Relaxed point defects in Si4P2S5 (P42/mcm)

Each is one defect in a periodic cell, named by the atoms that it adds and removes. Nearby atoms may have rearranged, and its site needn't be the most stable one. Unless it was free, the lattice is the bulk crystal's, which may come from another functional.

One S vacancy (P16S39Si32, charge -2), loosely relaxed in r2SCAN:
87
Lattice="10.4953 10.4953 0 -10.4953 10.4953 0 0 0 15.4364" pbc="T T T"
S -1.17 9.318 0.004
S 1.158 11.648 0.002
Si -0.006 10.484 1.381
Si -10.198 10.784 1.406
P 1.383 9.093 2.459
P -1.399 11.874 2.455
P 9.088 11.876 2.565
P 1.383 19.577 2.574
S 1.1 3.858 2.714
S -1.165 6.61 2.739
S -3.887 9.327 2.742
S -6.638 11.592 2.718
S 6.637 9.346 2.78
S 3.878 11.621 2.757
S 1.124 14.376 2.76
S -1.152 17.132 2.783
Si -0.041 2.464 3.908
Si 0.008 5.233 3.897
Si -0.005 8.011 3.858
Si -8.031 10.454 3.913
Si -5.261 10.503 3.901
Si -2.483 10.488 3.856
Si 2.465 10.473 3.869
Si 5.248 10.454 3.933
Si 8.033 10.521 3.942
Si -0.024 12.959 3.868
Si -0.046 15.742 3.937
Si 0.023 18.525 3.948
S 1.181 6.65 5
S 3.816 9.282 5.019
S -3.842 11.678 4.998
S -1.219 14.306 5.017
S -1.093 3.914 5.132
S -6.58 9.407 5.141
S 6.55 11.564 5.165
S 1.059 17.041 5.176
P 1.416 1.419 5.279
P -1.402 9.092 5.251
P 9.104 9.108 5.331
P 1.376 11.872 5.258
Si 0.022 0.025 6.346
Si -0.015 10.481 6.338
S -1.137 1.204 7.719
S 1.145 9.316 7.719
S -9.294 9.361 7.718
S -1.182 11.642 7.716
Si 0.021 0.024 9.09
Si -0.017 10.482 9.098
P 9.102 9.102 10.099
P 1.418 1.42 10.151
P -1.403 9.095 10.188
P 1.37 11.871 10.183
S -1.093 3.912 10.298
S -6.581 9.408 10.295
S 6.548 11.559 10.262
S 1.06 17.041 10.263
S 1.179 6.65 10.436
S 3.812 9.281 10.414
S -3.843 11.679 10.441
S -1.223 14.309 10.425
Si -0.043 2.46 11.523
Si 0.005 5.232 11.535
Si -8.034 10.454 11.52
Si -5.264 10.504 11.536
Si 5.247 10.451 11.497
Si 8.031 10.518 11.487
Si -0.048 15.744 11.503
Si 0.022 18.528 11.487
Si -0.008 8.01 11.579
Si -2.487 10.488 11.583
Si 2.464 10.472 11.568
Si -0.027 12.96 11.573
S 6.636 9.343 12.649
S 1.095 3.854 12.716
S -1.168 6.607 12.695
S -3.891 9.328 12.697
S -6.642 11.594 12.716
S 3.881 11.619 12.677
S 1.12 14.377 12.682
S -1.153 17.136 12.654
P 9.081 11.876 12.865
P 1.384 19.578 12.861
P 1.379 9.095 12.978
P -1.4 11.872 12.984
Si 0.292 0.291 14.024
Si -0.008 10.484 14.061
S -0.874 20.107 15.434

One P vacancy (P15S40Si32, charge +1), loosely relaxed in r2SCAN:
87
Lattice="10.4953 10.4953 0 -10.4953 10.4953 0 0 0 15.4364" pbc="T T T"
S -1.239 9.258 0.012
S 1.085 11.583 0.076
Si 0.031 0.03 1.267
Si -0.097 10.4 1.426
P -1.2 1.524 2.411
P -8.971 9.294 2.409
P 1.296 8.991 2.504
S 6.665 9.554 2.502
P -1.503 11.796 2.505
S -0.938 17.156 2.504
S 1.429 3.949 2.573
S 3.777 11.622 2.634
S -6.55 11.926 2.573
S 1.133 14.271 2.637
S -1.144 6.331 3.007
S -4.163 9.355 3.006
Si -8.191 11.051 3.65
Si 0.555 2.307 3.651
Si 8.033 10.682 3.692
Si 0.189 18.527 3.692
Si 2.434 10.433 3.829
Si 5.232 10.553 3.755
Si -0.057 12.928 3.832
Si 0.063 15.726 3.758
Si 0.317 5.109 3.986
Si -0.043 7.904 3.978
Si -2.592 10.457 3.977
Si -5.387 10.815 3.984
P 9.066 9.064 4.947
S 3.934 9.344 4.932
S 6.634 11.724 4.909
S -1.143 14.428 4.938
S 1.233 17.13 4.911
S 1.286 6.637 5.113
S -3.86 11.788 5.111
P 1.354 11.844 5.23
S -0.276 3.469 5.259
P -1.459 9.04 5.343
S -7.027 10.224 5.258
Si -0.031 10.464 6.354
Si 10.009 10.008 6.616
S 1.16 9.327 7.731
S -1.167 11.657 7.73
S 9.163 11.496 7.766
S 0.998 19.656 7.768
Si -0.01 10.487 9.112
Si 10.443 10.444 9.221
P 1.381 1.382 10.123
P -1.408 9.088 10.188
P 1.379 11.876 10.211
P 9.05 9.051 10.263
S -1.151 3.875 10.363
S 1.154 6.641 10.404
S -6.622 9.346 10.361
S -3.855 11.65 10.403
S 6.584 11.619 10.444
S 1.123 17.08 10.445
S 3.843 9.314 10.475
S -1.183 14.341 10.477
Si -0.015 2.49 11.525
Si 0.006 5.251 11.53
Si -8.006 10.482 11.525
Si -5.245 10.502 11.529
Si -0.013 8.008 11.582
Si -2.489 10.483 11.581
Si 2.444 10.477 11.616
Si 5.204 10.48 11.621
Si 7.969 10.496 11.621
Si -0.02 12.94 11.616
Si -0.016 15.701 11.623
Si 0 18.465 11.621
S 1.175 3.857 12.652
S -1.159 6.585 12.708
S -3.911 9.337 12.707
S -6.638 11.672 12.652
S 6.595 9.361 12.797
S 3.836 11.639 12.766
S 1.142 14.332 12.767
S -1.135 17.093 12.799
P -1.392 1.418 12.94
P -9.078 9.105 12.939
P 1.364 9.074 13.005
P -1.423 11.86 13.005
Si 0.023 0.024 13.983
Si -0.056 10.441 14.096
S 1.199 1.2 15.334
S 9.353 9.352 15.365

One P vacancy (P15S40Si32, charge -1), relaxed in r2SCAN:
87
Lattice="10.4953 10.4953 0 -10.4953 10.4953 0 0 0 15.4364" pbc="T T T"
S -1.117 19.823 0.014
S 1.128 11.642 0.089
Si 0.018 0.036 1.42
Si -0.071 10.441 1.418
P 9.035 11.905 2.445
P 1.325 9.015 2.477
P -9.055 9.144 2.522
P -1.49 11.834 2.497
S -1.098 6.441 2.703
S 3.829 11.544 2.683
S 1.071 14.325 2.686
S -1.209 17.115 2.717
S 6.583 9.206 2.75
S -4.098 9.456 2.76
S 1.189 3.586 3.274
S -6.889 11.805 3.465
Si 2.425 10.424 3.848
Si 8.005 10.443 3.799
Si -0.051 15.733 3.848
Si -0.01 18.524 3.825
Si -0.054 7.894 3.873
Si 5.216 10.405 3.855
Si -2.592 10.451 3.907
Si -0.069 12.937 3.854
Si -0.093 5.084 4.047
Si -0.258 2.236 4.22
Si -5.397 10.46 4.154
Si -8.229 10.315 4.321
S 3.811 9.285 5.02
S 6.585 11.58 4.969
S -1.197 14.345 5.01
S 1.121 17.09 4.982
S -1.456 3.85 5.087
S 1.038 6.555 5.137
P -1.475 9.005 5.233
S -6.646 9.087 5.175
P 9.278 9.278 5.241
S -3.884 11.535 5.232
P 1.328 11.826 5.231
Si -10.124 10.852 5.822
Si -0.068 10.417 6.305
S -0.65 1.509 7.458
S -9.073 9.586 7.538
S 1.127 9.294 7.699
S -1.193 11.61 7.699
Si -10.262 10.678 8.86
Si 0.007 10.493 9.081
P 9.216 9.29 9.892
P -1.374 9.118 10.204
P 1.411 11.904 10.151
P -8.956 11.974 10.19
S 1.14 17.159 10.228
S 6.64 11.729 10.315
S -1.151 14.355 10.319
S -1.071 3.893 10.405
S -6.565 9.359 10.427
S 3.88 9.374 10.357
S 1.193 6.655 10.452
S -3.854 11.673 10.468
Si -0.006 18.609 11.332
Si 8.101 10.559 11.379
Si -0.023 15.815 11.403
Si 2.511 10.518 11.548
Si 5.306 10.525 11.46
Si 0.014 13.019 11.527
Si 0.083 2.491 11.561
Si 0.039 5.263 11.594
Si 0.028 8.042 11.595
Si -7.98 10.507 11.569
Si -5.216 10.49 11.617
Si -2.443 10.525 11.597
S -1.239 17.224 12.437
S 6.727 9.328 12.498
S 1.13 14.483 12.624
S -1.123 6.643 12.738
S 3.944 11.647 12.675
S 1.169 3.901 12.774
S -3.811 9.355 12.758
S -6.591 11.583 12.814
P -1.363 1.386 12.891
P 1.358 19.571 12.862
P 1.428 9.144 12.975
P -1.35 11.94 12.966
Si 0.004 20.967 14.026
Si 0.017 10.525 14.07
S -1.19 9.332 15.391
S -9.33 11.646 15.399

One Si vacancy (P16S40Si31, charge -4), loosely relaxed in r2SCAN:
87
Lattice="10.4953 10.4953 0 -10.4953 10.4953 0 0 0 15.4364" pbc="T T T"
S -1.163 9.336 0.001
S 1.159 11.658 0.001
Si -0.002 10.497 1.396
P -9.075 9.074 2.382
P 9.065 11.923 2.389
P 1.391 9.105 2.467
P -1.394 11.888 2.47
S 1.096 3.847 2.714
S 6.648 9.394 2.719
S -6.649 11.595 2.712
S -1.102 17.145 2.715
S -1.15 6.602 2.757
S -3.895 9.346 2.757
S 3.896 11.645 2.759
S 1.146 14.391 2.754
Si -0.132 2.377 3.799
Si -8.122 10.368 3.794
Si 8.118 10.624 3.802
Si 0.127 18.616 3.796
Si 0.022 5.187 3.915
Si 0.006 7.998 3.862
Si -5.312 10.518 3.913
Si -2.499 10.501 3.864
Si 2.497 10.49 3.862
Si 5.309 10.471 3.918
Si -0.007 12.995 3.863
Si -0.023 15.807 3.914
S 1.192 6.648 5.004
S 3.846 9.303 5.006
S -3.852 11.685 5.008
S -1.19 14.347 5.008
S -1.073 3.899 5.144
S -6.603 9.42 5.136
S 6.597 11.566 5.148
S 1.077 17.096 5.137
P 1.369 1.37 5.208
P -1.391 9.105 5.245
P 9.128 9.127 5.212
P 1.39 11.887 5.244
Si 0.002 0.002 6.326
Si 0 10.497 6.311
S 1.164 9.333 7.7
S -1.163 11.659 7.701
S -1.15 1.156 7.765
S -9.339 9.345 7.766
Si 0.001 10.495 9.072
Si 0.002 0.002 9.151
P -1.384 9.11 10.159
P 1.385 11.88 10.16
P 1.401 1.4 10.259
P 9.099 9.099 10.257
S -1.093 3.883 10.377
S 1.175 6.656 10.417
S 3.841 9.321 10.417
S -6.611 9.401 10.375
S 6.613 11.592 10.378
S -3.839 11.669 10.417
S -1.175 14.335 10.414
S 1.094 17.108 10.374
Si 0.017 5.234 11.554
Si 0.001 8.024 11.556
Si -5.261 10.51 11.552
Si -2.47 10.495 11.555
Si 2.472 10.495 11.556
Si 5.263 10.48 11.554
Si 0 12.968 11.554
Si -0.017 15.758 11.55
Si -0.031 2.449 11.653
Si -8.045 10.461 11.652
Si 8.047 10.529 11.652
Si 0.032 18.541 11.651
S -1.167 6.643 12.68
S -3.85 9.326 12.678
S 3.853 11.663 12.681
S 1.168 14.349 12.678
S 1.101 3.91 12.782
S 6.588 9.395 12.782
S -6.585 11.592 12.783
S -1.101 17.081 12.779
P -1.393 1.395 13.022
P -9.099 9.097 13.02
P 1.383 9.113 12.956
P -1.383 11.879 12.955
Si -0.001 10.496 14.058
Si -10.493 10.494 14.232
S 1.327 1.325 15.026
S -1.325 19.663 15.022

One interstitial P atom (P17S40Si32, charge +1), loosely relaxed in r2SCAN:
89
Lattice="10.4953 10.4953 0 -10.4953 10.4953 0 0 0 15.4364" pbc="T T T"
S 9.67 9.67 0.041
P 1.702 1.701 1.127
Si -0.11 10.384 1.328
Si 0.123 0.123 1.707
P 1.292 8.996 2.415
P -1.498 11.783 2.417
S 3.847 11.511 2.561
S 1.016 14.341 2.561
S 6.627 9.284 2.69
P 9.058 11.896 2.683
S -1.21 17.121 2.69
P 1.401 19.553 2.682
S 1.059 3.849 2.925
S -1.295 6.577 2.875
S -3.917 9.195 2.878
S -6.642 11.553 2.927
Si 2.424 10.421 3.74
Si -0.074 12.918 3.741
Si 5.18 10.404 3.796
Si -0.09 15.674 3.796
Si -0.053 8 3.915
Si -2.493 10.437 3.917
Si 7.929 10.414 3.95
Si -0.08 18.423 3.948
Si -0.072 2.457 4.121
Si -0.134 5.261 4.058
Si -8.037 10.422 4.121
Si -5.233 10.357 4.06
S 3.785 9.251 4.916
S -1.243 14.28 4.916
S 6.489 11.546 5.046
S 1.053 16.984 5.044
S 1.108 6.626 5.096
S -3.865 11.597 5.1
P 1.402 11.896 5.095
S -1.189 3.869 5.279
P 9.009 9.008 5.322
P -1.371 9.119 5.341
S -6.627 9.303 5.279
P 1.336 1.335 5.464
Si 0.069 10.561 6.307
Si 10.39 10.39 6.415
S 1.286 9.45 7.677
S -1.044 11.779 7.676
S 9.189 11.542 7.759
S 1.046 19.684 7.759
Si 10.423 10.424 9.115
Si 0.09 10.584 9.054
P 1.382 1.381 10.013
P -1.332 9.16 10.051
S -1.142 3.906 10.215
S 1.168 6.701 10.248
S -6.59 9.349 10.215
S -3.792 11.658 10.245
P 1.451 11.948 10.206
P 9.061 9.061 10.25
S 6.614 11.654 10.443
S 1.158 17.107 10.443
S 3.903 9.355 10.478
S -1.144 14.398 10.48
Si -0.008 5.316 11.348
Si -5.178 10.484 11.346
Si 0.027 2.542 11.378
Si -7.952 10.52 11.378
Si 0.022 8.059 11.452
Si -2.436 10.514 11.451
Si 2.49 10.516 11.599
Si 5.249 10.526 11.641
Si 8.01 10.521 11.595
Si 0.018 12.984 11.599
Si 0.028 15.744 11.642
Si 0.025 18.505 11.594
S 1.205 3.962 12.464
S -1.173 6.642 12.534
S -3.853 9.319 12.533
S -6.531 11.699 12.462
S 6.651 9.437 12.836
S 3.862 11.662 12.786
S 1.163 14.356 12.788
S -1.06 17.147 12.836
P -1.334 1.501 12.857
P 1.378 9.081 12.929
P -8.995 9.16 12.856
P -1.415 11.871 12.929
Si 0.139 0.139 13.848
Si -0.06 10.435 14.008
S -8.878 12.107 14.586
S -1.249 9.245 15.349
S 1.079 11.574 15.433

One interstitial P atom (P17S40Si32, charge +3), relaxed in r2SCAN:
89
Lattice="10.4953 10.4953 0 -10.4953 10.4953 0 0 0 15.4364" pbc="T T T"
S -0.988 9.199 0.003
S 1.786 11.046 0.001
P -2.176 11.072 0.006
Si 10.415 10.506 1.366
Si 0.515 10.14 1.451
P -1.078 11.582 2.113
S -3.876 9.378 2.307
S -6.734 11.686 2.413
P 1.349 19.593 2.402
P 9.051 11.898 2.483
S 1.12 14.489 2.453
S -1.248 17.272 2.553
S 1.116 3.912 2.782
S -1.177 6.599 2.789
P 1.605 8.799 2.776
S 3.819 11.647 2.828
S 6.532 9.358 2.89
Si -5.281 10.593 3.469
Si -2.51 10.428 3.555
Si -0.021 13.125 3.559
Si -0.121 15.844 3.612
Si -8.018 10.517 3.719
Si -0.062 18.566 3.817
Si -0.016 2.444 3.873
Si 7.997 10.539 3.935
Si -0.081 5.177 3.989
Si -0.074 7.918 4.034
Si 2.492 10.5 4.02
Si 5.247 10.581 4.051
S -3.808 11.839 4.438
S -1.399 14.363 4.54
S -6.473 9.422 4.758
S 1.016 17.055 4.913
S -1.216 3.765 5.075
S 6.654 11.755 5.103
P 1.125 11.949 5.093
P -1.57 9.18 5.154
P -9.031 11.873 5.2
S 0.915 6.55 5.313
P 9.111 9.128 5.291
S 3.851 9.589 5.363
Si -10.401 10.479 6.333
Si -0.296 10.656 6.315
S -1.02 1.194 7.711
S -9.243 9.307 7.713
S 0.896 9.542 7.718
S -1.447 11.803 7.721
Si -10.402 10.481 9.091
Si -0.295 10.654 9.124
S 0.9 6.559 10.12
P 9.114 9.127 10.135
S 3.852 9.558 10.089
P -9.035 11.879 10.221
S -1.224 3.767 10.349
P -1.578 9.189 10.288
S 6.644 11.74 10.33
P 1.138 11.936 10.345
S 1.028 17.058 10.508
S -6.467 9.438 10.667
S -1.377 14.358 10.881
S -3.804 11.86 11.004
Si -0.094 5.18 11.438
Si -0.089 7.92 11.406
Si 2.492 10.478 11.424
Si 5.248 10.562 11.392
Si -0.019 2.448 11.549
Si 7.998 10.534 11.495
Si -0.055 18.566 11.606
Si -8.018 10.527 11.703
Si -0.105 15.843 11.809
Si -2.511 10.443 11.887
Si -0.005 13.123 11.873
Si -5.279 10.609 11.962
S 1.11 3.917 12.641
S -1.194 6.595 12.642
S 6.544 9.351 12.552
S 3.819 11.627 12.615
P 1.592 8.789 12.67
P 9.053 11.898 12.941
S -1.237 17.267 12.868
S -6.739 11.699 13.01
S 1.138 14.491 12.97
P 1.352 19.599 13.019
S -3.881 9.391 13.129
P -1.076 11.592 13.33
Si 0.51 10.141 13.99
Si 10.418 10.509 14.059
S 1.055 1.21 15.433
S 9.232 9.362 15.429

One interstitial P atom (P17S40Si32, charge -1), relaxed in r2SCAN:
89
Lattice="10.4953 10.4953 0 -10.4953 10.4953 0 0 0 15.4364" pbc="T T T"
S 1.128 11.564 0.045
P 0.811 2.013 0.638
Si -0.108 10.436 1.398
Si -0.144 0.272 1.484
P -1.472 11.919 2.411
P -9.234 9.268 2.475
P 1.187 9.026 2.569
P 8.776 11.915 2.625
S 1.061 14.445 2.598
S 3.801 11.489 2.686
S -6.731 11.781 2.671
S -1.221 17.216 2.693
S -3.972 9.458 2.787
S 0.793 4.083 2.885
S 6.535 9.228 2.866
S -1.534 6.738 3.01
Si -8.145 10.657 3.831
Si -0.056 13.035 3.759
Si -0.059 15.819 3.796
Si -0.283 2.559 3.939
Si 2.35 10.445 3.862
Si -5.367 10.674 3.868
Si -2.591 10.653 3.898
Si -0.051 18.604 3.853
Si -0.255 8.098 4.044
Si 5.114 10.371 3.952
Si 7.867 10.458 4.028
Si -0.357 5.343 4.134
S -1.206 14.412 4.931
S -6.732 9.555 5.046
S -3.977 11.885 4.962
S 1.115 17.158 4.953
S 3.673 9.253 5.054
P 1.249 1.528 5.234
S -1.438 3.882 5.227
S 6.401 11.493 5.218
P 1.352 11.985 5.168
S 0.824 6.718 5.271
P 9.061 9.091 5.345
P -1.549 9.33 5.39
Si -0.036 0.052 6.331
Si -0.009 10.651 6.35
S 1.271 9.455 7.6
S -9.325 9.356 7.654
S -1.153 1.205 7.759
S -1.025 11.788 7.854
Si -10.461 10.492 9.074
Si 0.169 10.508 9.101
P -1.149 8.993 10.106
P 9.087 9.125 10.125
P -8.953 11.784 10.122
S -6.51 9.141 10.164
S -3.692 11.415 10.222
S 0.986 16.94 10.161
P 1.527 11.872 10.256
S -0.892 3.821 10.39
S 1.434 6.583 10.436
S -1.21 14.19 10.421
S 4.029 9.378 10.522
S 6.748 11.739 10.572
Si -5.095 10.237 11.313
Si -7.877 10.275 11.401
Si -0.01 18.403 11.383
Si 0.261 5.18 11.547
Si 0.221 7.95 11.55
Si -2.34 10.314 11.464
Si -0.073 15.647 11.478
Si 0.236 2.408 11.568
Si 8.175 10.529 11.646
Si 0.023 12.883 11.591
Si 2.607 10.494 11.671
Si 5.392 10.543 11.693
S -3.742 9.074 12.495
S -6.408 11.397 12.49
S -1.188 17.071 12.593
S 1.419 3.813 12.684
S -0.935 6.547 12.677
S 1.095 14.352 12.719
P 1.497 19.333 12.726
S 6.776 9.398 12.83
S 3.973 11.652 12.848
P -1.371 11.735 12.929
P -1.115 1.35 12.997
P 1.516 9.056 13.019
Si -10.172 10.355 13.921
Si 0.025 10.387 14.063
S -8.503 11.321 14.765
S -1.195 9.246 15.412
S -0.923 19.901 15.378

One interstitial P atom (P17S40Si32, charge -3), loosely relaxed in r2SCAN:
89
Lattice="10.4953 10.4953 0 -10.4953 10.4953 0 0 0 15.4364" pbc="T T T"
S -9.293 11.558 -0.001
S -1.119 19.743 -0.001
Si -0.036 10.519 1.356
Si 0.042 20.899 1.394
P -1.748 11.992 1.72
P 9.141 11.828 2.461
P 1.424 19.517 2.507
P 1.421 9.25 2.591
S -6.642 11.583 2.593
S 1.183 3.88 2.715
S -1.077 6.653 2.655
S -3.819 9.32 2.687
S -1.173 17.068 2.731
S 6.572 9.367 2.797
S 0.919 14.148 2.789
S 3.871 11.775 2.911
Si -2.283 10.809 3.562
Si -5.139 10.512 3.746
Si 0.031 2.466 3.842
Si 0.014 5.285 3.844
Si -7.951 10.467 3.838
Si -0.022 8.105 3.879
Si 8.043 10.469 3.898
Si -0.111 15.588 3.909
Si 0.017 18.412 3.879
Si 5.231 10.557 3.984
Si -0.366 12.715 3.958
Si 2.418 10.639 4.061
S -3.825 11.845 4.731
S -1.148 3.865 4.962
S -6.522 9.419 5.016
S 1.125 16.992 5.016
S 1.091 6.656 5.054
P -1.497 9.227 5.1
S 6.71 11.658 5.085
S -1.353 14.361 5.072
S 3.866 9.451 5.17
P -9.063 11.871 5.223
P -1.349 19.56 5.272
P 1.304 11.979 5.438
Si -10.44 10.475 6.326
Si -0.076 10.458 6.336
S -1.097 1.148 7.717
S 0.967 9.17 7.709
S -9.266 9.332 7.719
S -1.308 11.551 7.718
Si -10.44 10.476 9.109
Si -0.072 10.451 9.092
P 1.307 11.974 9.987
P -9.066 11.874 10.214
P -1.348 19.56 10.165
P -1.488 9.218 10.328
S 3.868 9.452 10.265
S -1.347 14.363 10.348
S 1.104 6.65 10.387
S -6.526 9.423 10.409
S 6.714 11.657 10.353
S 1.129 16.993 10.417
S -1.147 3.869 10.481
S -3.821 11.837 10.687
Si 2.419 10.639 11.373
Si 8.045 10.467 11.54
Si 5.232 10.558 11.452
Si -0.366 12.713 11.459
Si -0.108 15.586 11.518
Si 0.029 2.467 11.599
Si 0.021 5.285 11.599
Si -0.013 8.103 11.555
Si -7.949 10.47 11.594
Si 0.021 18.411 11.556
Si -5.135 10.508 11.677
Si -2.278 10.806 11.862
S 3.871 11.779 12.519
S 6.571 9.367 12.64
S 0.917 14.141 12.635
S 1.183 3.877 12.729
S -3.816 9.312 12.733
S -1.169 17.064 12.7
S -1.069 6.656 12.785
P 1.424 9.253 12.843
S -6.634 11.581 12.834
P 1.428 19.518 12.927
P 9.14 11.827 12.977
P -1.748 11.992 13.705
Si 0.043 20.899 14.04
Si -0.037 10.519 14.076
S -0.785 9.022 15.434
S 1.262 11.597 15.434
P -3.01 11.746 15.429

One interstitial P atom (P17S40Si32, charge +2, atomic moments summing to 0.5 μB), relaxed in r2SCAN:
89
Lattice="10.4953 10.4953 0 -10.4953 10.4953 0 0 0 15.4364" pbc="T T T"
S -1.333 9.589 0.037
S 1.321 11.523 0.018
P -2.408 11.452 0.556
Si 0.29 10.307 1.417
Si 10.443 10.489 1.35
P 9.046 11.866 2.449
P 1.349 19.581 2.428
P 1.529 8.874 2.512
P -1.269 11.53 2.486
S 0.983 14.416 2.495
S -6.637 11.591 2.617
S 3.867 11.599 2.65
S -1.271 17.217 2.642
S 1.103 3.839 2.662
S -1.167 6.599 2.729
S -3.92 9.177 2.712
S 6.592 9.301 2.77
Si -0.066 13.08 3.731
Si -0.135 15.808 3.722
Si -0.038 2.438 3.826
Si -5.314 10.44 3.79
Si -8.061 10.481 3.811
Si 2.504 10.469 3.817
Si -0.059 18.545 3.84
Si -0.023 5.171 3.864
Si 0.015 7.907 3.914
Si -2.558 10.253 3.929
Si 5.249 10.505 3.885
Si 7.996 10.492 3.882
S -1.322 14.368 4.814
S -3.868 11.598 4.896
S 1.06 17.062 4.932
S -1.189 3.82 5.002
S -6.659 9.329 4.978
S 6.604 11.68 5.011
S 1.141 6.52 5.057
S 3.838 9.436 5.104
P 1.27 11.885 5.075
P 1.399 1.4 5.21
P -1.371 9.006 5.319
P 9.092 9.118 5.286
Si -10.472 10.512 6.344
Si -0.048 10.537 6.334
S -1.118 1.208 7.71
S -9.305 9.359 7.722
S 1.173 9.438 7.697
S -1.175 11.73 7.695
Si 0.023 0.032 9.103
Si -0.012 10.57 9.099
P 1.414 1.424 10.203
P 9.094 9.136 10.155
P -1.434 9.184 10.169
P 1.415 11.901 10.219
S -1.173 3.867 10.389
S 1.084 6.65 10.395
S 6.565 11.643 10.423
S -1.128 14.405 10.431
S 1.151 17.17 10.416
S 3.838 9.299 10.47
S -6.583 9.388 10.501
S -3.886 11.758 10.535
Si -0.087 8.013 11.536
Si -0.019 2.495 11.572
Si -0.057 5.251 11.551
Si -8.025 10.524 11.62
Si 2.479 10.475 11.609
Si 5.24 10.469 11.598
Si 7.997 10.513 11.557
Si -2.49 10.56 11.602
Si 0.063 13.07 11.576
Si 0.008 15.815 11.581
Si -0.016 18.56 11.564
Si -5.266 10.572 11.67
S 1.099 3.916 12.733
S -1.253 6.639 12.674
S 6.633 9.33 12.724
S 1.189 14.446 12.741
S -1.172 17.162 12.717
S -3.839 9.434 12.819
S 3.853 11.604 12.781
S -6.659 11.683 12.818
P 1.342 9.036 12.971
P 9.064 11.917 12.955
P -1.341 11.967 12.977
P 1.371 19.615 12.985
Si 10.452 10.517 14.038
Si 0.082 10.569 13.952
S 1.109 1.182 15.434
S 9.283 9.339 15.404

One interstitial P atom (P17S40Si32, charge -2, atomic moments summing to 0.5 μB), loosely relaxed in r2SCAN:
89
Lattice="10.4953 10.4953 0 -10.4953 10.4953 0 0 0 15.4364" pbc="T T T"
S 1.629 11.408 -0.001
S -9.277 11.524 -0.001
Si 0.363 10.289 1.335
Si 0.051 20.872 1.391
P -1.491 11.56 1.625
P 9.12 11.807 2.406
P 1.426 19.518 2.548
S -1.013 6.705 2.613
S -6.709 11.625 2.585
S 1.156 3.896 2.706
S -3.882 9.331 2.74
P 1.626 9.186 2.816
S 0.658 14.098 2.848
S -1.231 17.088 2.802
S 6.481 9.426 2.872
S 3.839 11.887 3.067
Si -2.272 10.833 3.591
Si -5.191 10.584 3.73
Si -0.03 2.477 3.796
Si -0.024 5.279 3.836
Si 0.006 8.084 3.924
Si -7.997 10.521 3.869
Si 8.03 10.499 3.894
Si -0.002 18.435 3.915
Si -0.201 15.626 4.016
Si 5.241 10.671 4.105
Si 2.451 10.727 4.246
Si -0.48 12.779 4.226
S -3.822 11.983 4.573
S -1.261 3.871 4.867
S 1.111 17.007 5.043
P -1.512 9.244 5.062
S -6.536 9.556 5.081
S 6.784 11.767 5.097
P 1.365 1.439 5.221
S 0.979 6.605 5.163
S -1.377 14.469 5.325
P -1.379 19.592 5.284
S 3.919 9.651 5.418
P 1.231 12.014 5.588
Si 0.011 0.026 6.33
Si -0.146 10.442 6.369
S -1.149 1.188 7.714
S 0.863 9.107 7.716
S -9.294 9.388 7.714
S -1.459 11.482 7.716
Si 0.011 0.026 9.099
Si -0.146 10.442 9.064
P 1.232 12.015 9.844
S 3.919 9.651 10.015
S -1.376 14.469 10.107
P -1.377 19.594 10.15
P 1.363 1.437 10.21
S 0.981 6.608 10.27
S -6.532 9.559 10.348
S 6.783 11.767 10.334
P -1.511 9.246 10.371
S 1.111 17.006 10.388
S -1.26 3.874 10.564
S -3.821 11.986 10.858
Si 2.451 10.728 11.187
Si -0.48 12.779 11.206
Si 5.241 10.672 11.328
Si -0.2 15.626 11.417
Si 0.007 8.086 11.509
Si 8.03 10.5 11.538
Si -0.002 18.434 11.517
Si -0.029 2.48 11.635
Si -0.023 5.281 11.596
Si -7.994 10.523 11.56
Si -5.189 10.586 11.701
Si -2.271 10.837 11.841
S 3.84 11.89 12.365
P 1.627 9.187 12.617
S 6.481 9.427 12.56
S 0.659 14.097 12.583
S -1.23 17.087 12.631
S 1.157 3.897 12.724
S -3.881 9.332 12.692
S -1.012 6.706 12.82
S -6.707 11.628 12.845
P 1.426 19.522 12.881
P 9.124 11.807 13.024
P -1.491 11.561 13.809
Si 0.052 20.872 14.042
Si 0.364 10.29 14.098
S -0.176 8.685 15.434
P -2.665 10.668 15.434
S -1.079 19.682 15.434
